Relaxed structures: F-43m YNiBi(110) on P42/mnm SnO2(100)

1 cell of YNiBi(110) on 2 of SnO2(100), with [1-10] along [010]; the film is strained by +4.6% and −0.3% in the plane and −1.6% along its normal. The learned potential PET-MAD placed the film on the substrate, for up to three pairs of terminations. DFT then relaxed up to 6 Å on each side of the interface, with the rest of the substrate held and the rest of the film rigid, and the same atoms of each slab alone.

The interface (10 Bi, 10 Ni, 32 O, 16 Sn and 10 Y atoms), relaxed in r2SCAN+rVV10:
78
Lattice="0 4.7519 0 -6.4097 0 0 0 0 53.76" pbc="T T F"
O -3.206 1.725 6.615
O -0.001 1.725 6.615
Sn -4.808 2.321 7.649
Sn -1.603 2.321 7.649
O -3.205 3.425 8.508
O 0 3.425 8.508
O -4.809 0.973 9.166
O -1.604 0.973 9.166
Sn -3.206 0.005 10.051
Sn -0.001 0.005 10.051
O -4.809 3.822 10.959
O -1.604 3.822 10.959
O -3.205 1.451 11.51
O 0 1.451 11.51
Sn -4.807 2.376 12.423
Sn -1.602 2.376 12.423
O -3.205 3.3 13.347
O 0 3.3 13.347
O -4.807 0.923 13.876
O -1.602 0.923 13.876
Sn -3.205 0 14.799
Sn 0 0 14.799
O -4.807 3.828 15.723
O -1.602 3.828 15.723
O -3.205 1.452 16.251
O 0 1.452 16.251
Sn -4.807 2.376 17.175
Sn -1.602 2.376 17.175
O -3.205 3.3 18.099
O 0 3.3 18.099
O -4.807 0.923 18.627
O -1.602 0.923 18.627
Sn -3.205 0 19.551
Sn 0 0 19.551
O -4.796 3.82 20.467
O -1.614 3.818 20.474
O -3.202 1.441 21.033
O -0.001 1.381 21.092
Sn -4.777 2.383 21.919
Sn -1.633 2.391 21.938
O -6.398 3.334 22.721
O -3.22 3.373 22.93
O -1.661 1.028 23.493
O -4.77 1.078 23.528
Sn -0.019 0.028 24.063
Sn -3.256 4.696 24.557
O -1.269 3.636 25.189
O -5.089 3.962 25.341
Y -6.366 2.585 26.6
Ni -1.952 4.722 26.721
Bi -3.239 2.19 27.113
Bi -0.231 4.672 29.027
Ni -5.032 2.227 29.151
Y -3.464 4.583 29.181
Y -0.255 2.25 31.323
Ni -1.812 4.624 31.349
Bi -3.435 2.228 31.376
Ni -5.026 2.24 33.581
Y -3.457 4.615 33.581
Bi -0.222 4.614 33.579
Bi -3.427 2.238 35.816
Y -0.252 2.239 35.818
Ni -1.821 4.617 35.818
Ni -5.026 2.24 38.055
Y -3.457 4.615 38.055
Bi -0.222 4.614 38.053
Bi -3.427 2.238 40.29
Y -0.252 2.239 40.292
Ni -1.821 4.617 40.292
Ni -5.026 2.24 42.529
Y -3.457 4.615 42.529
Bi -0.222 4.614 42.526
Bi -3.422 2.24 44.773
Y -0.254 2.235 44.791
Ni -1.821 4.611 44.792
Ni -5.139 2.235 46.828
Y -3.48 4.614 46.943
Bi -0.211 4.612 47.137

The strained slab of F-43m YNiBi(110) alone (10 Bi, 10 Ni and 10 Y atoms), relaxed in r2SCAN+rVV10:
30
Lattice="0 4.7519 0 -6.4097 0 0 0 0 33.6" pbc="T T F"
Bi -3.467 2.218 6.59
Y -0.295 2.218 6.845
Ni -1.878 4.594 6.94
Y -3.442 4.594 8.944
Ni -5.082 2.218 8.973
Bi -0.198 4.594 8.987
Bi -3.432 2.219 11.201
Y -0.255 2.218 11.217
Ni -1.815 4.595 11.22
Ni -5.02 2.22 13.442
Y -3.45 4.595 13.443
Bi -0.216 4.594 13.44
Bi -3.421 2.218 15.677
Y -0.245 2.219 15.679
Ni -1.815 4.596 15.679
Ni -5.02 2.22 17.916
Y -3.45 4.595 17.916
Bi -0.216 4.594 17.914
Bi -3.421 2.218 20.151
Y -0.245 2.219 20.153
Ni -1.815 4.596 20.153
Ni -5.02 2.22 22.389
Y -3.45 4.595 22.39
Bi -0.216 4.594 22.387
Bi -3.416 2.22 24.634
Y -0.248 2.215 24.652
Ni -1.815 4.591 24.653
Ni -5.132 2.214 26.689
Y -3.474 4.594 26.803
Bi -0.205 4.592 26.998
